Relaxed surfaces of Mn10Pb3Sn3 (P-62m)

Miller indices refer to the conventional cell with roughly a = 7.8 Å, c = 5.5 Å. A slab's termination, or an adsorbate's site, needn't be the most stable one. Unless it was free, the lattice is the bulk crystal's, which may come from another functional.

A (10-11) slab (60 Mn, 18 Pb and 18 Sn atoms, net moment 241.5 μB), relaxed in r2SCAN with the first 36 atoms held:
96
Lattice="8.1734 0 0 0 17.9303 0 0 0 27.4519" pbc="T T F"
Sn 3.18 5.065 11.554
Mn 6.477 5.065 11.554
Mn 2.39 14.03 11.554
Sn 7.266 14.03 11.554
Mn 4.087 2.378 11.942
Mn 0 11.343 11.942
Pb 5.704 0 12.006
Pb 1.618 8.965 12.006
Mn 0.848 3.905 12.455
Mn 4.935 12.87 12.455
Mn 7.317 7.925 12.815
Mn 3.23 16.89 12.815
Sn 6.584 2.891 13.244
Sn 2.497 11.856 13.244
Mn 0 0.515 13.39
Mn 4.087 9.48 13.39
Mn 1.714 6.753 13.726
Pb 4.938 6.753 13.726
Pb 0.851 15.718 13.726
Mn 5.8 15.718 13.726
Mn 4.087 4.026 14.062
Mn 0 12.991 14.062
Sn 2.497 1.65 14.208
Sn 6.584 10.615 14.208
Mn 7.317 5.581 14.637
Mn 3.23 14.546 14.637
Mn 4.935 0.636 14.996
Mn 0.848 9.601 14.996
Pb 1.618 4.541 15.445
Pb 5.704 13.506 15.445
Mn 0 2.163 15.51
Mn 4.087 11.128 15.51
Sn 3.18 8.441 15.898
Mn 6.477 8.441 15.898
Mn 2.39 17.406 15.898
Sn 7.266 17.406 15.898
Pb 1.922 4.005 7.046
Sn 2.697 0.913 7.348
Pb 5.607 14.06 7.367
Mn 5.347 1.537 7.625
Mn 4.237 16.529 7.673
Mn 0.157 1.772 8.073
Pb 6.346 4.254 8.109
Mn 0.524 6.524 8.148
Mn 3.927 10.949 8.096
Sn 2.554 8.497 8.541
Sn 6.721 17.372 8.695
Mn 3.114 5.834 8.927
Mn 7.984 14.825 8.941
Mn 3.285 13.539 8.951
Pb 0.85 12.111 9.051
Mn 3.699 3.071 9.281
Mn 0.105 9.385 9.61
Mn 0.661 4.124 9.715
Sn 6.502 7.141 9.733
Mn 5.711 12.533 9.703
Sn 2.346 16.097 9.685
Mn 4.061 0.453 9.832
Mn 6.332 2.251 10.199
Mn 3.149 11.242 10.638
Mn 4.938 15.288 10.552
Pb 1.394 1.441 10.811
Pb 5.731 10.04 10.922
Mn 0.794 6.434 10.997
Mn 4.027 7.727 10.97
Mn 0.011 16.758 11.093
Mn 4.098 5.713 16.359
Pb 1.644 12.431 16.53
Mn 8.113 14.744 16.482
Mn 4.88 16.037 16.454
Pb 5.48 3.1 16.641
Mn 7.236 11.229 16.814
Mn 0.852 7.183 16.9
Mn 2.245 2.289 17.253
Mn 8.147 4.088 17.62
Mn 4.748 0.417 17.737
Mn 1.625 9.938 17.749
Sn 2.415 15.33 17.719
Sn 6.432 6.374 17.767
Mn 4.192 13.086 17.842
Mn 7.786 1.47 18.171
Pb 4.936 10.36 18.401
Mn 3.898 7.646 18.511
Mn 7.371 8.932 18.501
Mn 7.201 16.637 18.525
Sn 2.635 5.099 18.757
Sn 6.64 13.974 18.911
Pb 2.259 0.287 19.343
Mn 4.611 15.947 19.304
Mn 4.244 2.768 19.379
Mn 8.014 11.522 19.356
Mn 1.26 3.004 19.827
Mn 0.15 5.942 19.779
Sn 6.783 3.627 20.103
Pb 1.52 8.411 20.085
Pb 6.008 0.536 20.406

A (10-11) slab (30 Mn, 9 Pb and 9 Sn atoms, net moment 119.9 μB), relaxed in r2SCAN with the first 19 atoms held:
48
Lattice="8.1734 0 0 4.0867 8.9651 0 0 0 27.8805" pbc="T T F"
Mn 7.317 7.925 11.554
Sn 6.584 2.891 11.983
Mn 8.173 0.515 12.128
Pb 4.938 6.753 12.465
Mn 9.887 6.753 12.465
Mn 4.087 4.026 12.801
Sn 2.497 1.65 12.947
Mn 7.317 5.581 13.375
Mn 4.935 0.636 13.735
Mn 8.173 2.163 14.249
Pb 9.791 4.541 14.184
Mn 6.477 8.441 14.637
Sn 11.353 8.441 14.637
Mn 4.087 5.754 15.024
Pb 5.704 3.377 15.089
Mn 9.022 7.281 15.538
Mn 3.23 2.336 15.898
Sn 6.584 6.267 16.327
Mn 8.173 3.891 16.472
Mn 7.161 4.633 7.536
Pb 4.976 2.849 7.728
Mn 4.236 5.55 7.909
Mn 1.804 3.612 8.368
Sn 6.503 7.089 8.357
Mn 3.884 0.412 8.5
Mn 7.513 2.917 9.422
Pb 1.472 1.14 9.696
Mn 8.41 5.579 9.904
Mn 4.213 7.626 9.896
Mn 5.786 4.922 10.252
Sn 2.967 5.116 10.335
Pb 9.854 8.787 10.475
Mn 4.092 2.393 10.607
Mn 9.215 3.543 11.538
Mn 5.763 0.954 16.663
Pb 0.792 1.151 16.752
Mn 3.949 7.394 17.244
Sn 2.445 5 17.539
Mn 7.301 8.843 17.457
Mn 5.11 4.747 17.91
Mn 4.204 2.191 18.594
Mn 7.998 5.612 18.709
Pb 9.594 8.061 18.887
Mn 1.378 2.916 18.962
Sn 6.822 3.018 19.129
Mn 7.998 0.462 19.333
Pb 5.581 7.021 19.736
Sn 2.505 0.813 20.268

A (10-12) slab (50 Mn, 15 Pb and 15 Sn atoms, net moment 199.9 μB), relaxed in r2SCAN with the first 28 atoms held:
80
Lattice="8.1734 0 0 0 15.1883 0 0 0 26.7064" pbc="T T F"
Mn 4.087 4.702 11.247
Mn 0 12.273 11.186
Mn 7.317 0.61 11.327
Mn 4.935 8.218 11.321
Sn 2.497 7.021 11.787
Pb 1.618 14.57 11.804
Pb 5.704 13.195 12.338
Sn 6.584 5.556 12.356
Mn 0.848 4.359 12.821
Mn 3.23 11.967 12.816
Mn 0 7.874 12.895
Mn 4.087 0.304 12.956
Sn 3.18 2.99 13.353
Mn 6.477 2.99 13.353
Pb 0.851 10.584 13.353
Mn 5.8 10.584 13.353
Mn 4.087 5.675 13.75
Mn 0 13.293 13.811
Mn 0.848 1.62 13.885
Mn 3.23 9.2 13.891
Sn 6.584 0.423 14.351
Pb 5.704 7.972 14.368
Pb 1.618 6.598 14.902
Sn 2.497 14.147 14.92
Mn 7.317 5.369 15.38
Mn 4.935 12.949 15.385
Mn 4.087 1.277 15.46
Mn 0 8.895 15.52
Pb 5.448 11.029 7.249
Sn 6.83 3.293 7.387
Mn 8.014 5.802 7.736
Mn 4.159 13.519 7.717
Pb 1.111 8.516 7.811
Sn 2.88 0.869 7.961
Mn 5.646 0.997 8.221
Mn 6.51 8.733 8.384
Mn 4.199 3.505 8.474
Mn 8.122 11.181 8.605
Mn 3.8 9.162 8.718
Mn 0.21 1.423 8.764
Pb 5.449 6.168 8.915
Sn 6.763 13.762 8.949
Mn 1.312 14.046 8.968
Mn 2.729 6.644 9.086
Pb 1.548 4.207 9.406
Sn 2.635 11.786 9.434
Mn 8.17 6.861 10.35
Mn 4.083 14.394 10.299
Mn 7.253 3.377 10.473
Mn 5.033 10.916 10.46
Pb 4.842 1.956 10.808
Sn 7.399 9.559 10.833
Mn 2.359 9.599 11.007
Mn 1.627 2.056 11.099
Mn 1.627 3.924 15.608
Mn 2.359 11.568 15.699
Pb 4.842 4.023 15.898
Sn 7.399 11.609 15.874
Mn 7.253 2.602 16.233
Mn 5.033 10.252 16.247
Mn 4.083 6.773 16.408
Mn 8.17 14.306 16.357
Pb 1.548 1.772 17.301
Sn 2.635 9.382 17.273
Mn 2.729 14.523 17.62
Mn 1.312 7.121 17.739
Sn 6.763 7.406 17.757
Pb 5.449 14.999 17.791
Mn 0.21 4.556 17.942
Mn 3.8 12.006 17.988
Mn 8.122 9.987 18.101
Mn 4.199 2.474 18.232
Mn 6.51 12.434 18.322
Mn 5.646 4.982 18.485
Sn 2.88 5.11 18.745
Pb 1.111 12.651 18.896
Mn 8.014 0.177 18.97
Mn 4.159 7.649 18.989
Sn 6.83 2.686 19.319
Pb 5.448 10.139 19.457

A (0001) slab (20 Mn, 6 Pb and 6 Sn atoms, net moment 80.8 μB), relaxed in r2SCAN with the first 16 atoms held:
32
Lattice="8.1734 0 0 -4.0867 7.0784 0 0 0 24.0156" pbc="T T F"
Sn 3.18 0 9.961
Mn 6.477 0 9.961
Mn 0.848 1.469 9.961
Sn -1.59 2.754 9.961
Sn 2.497 4.325 9.961
Mn -3.239 5.609 9.961
Mn 4.087 2.359 11.304
Mn 0 4.719 11.304
Mn 1.714 0 12.712
Pb 4.938 0 12.712
Mn -0.857 1.484 12.712
Pb 1.618 2.802 12.712
Pb -2.469 4.276 12.712
Mn 3.23 5.594 12.712
Mn 4.087 2.359 14.12
Mn 0 4.719 14.12
Pb 4.939 0 6.94
Pb 1.617 2.801 6.94
Pb -2.469 4.277 6.94
Mn 1.805 0 7.53
Mn -0.902 1.563 7.53
Mn 3.184 5.515 7.53
Mn 4.087 2.359 8.461
Mn 0 4.719 8.461
Mn 6.541 0 15.238
Mn 0.816 1.414 15.238
Mn -3.27 5.665 15.238
Sn 3.2 0 15.733
Sn -1.6 2.772 15.733
Sn 2.487 4.307 15.733
Mn 4.087 2.359 16.816
Mn 0 4.719 16.816
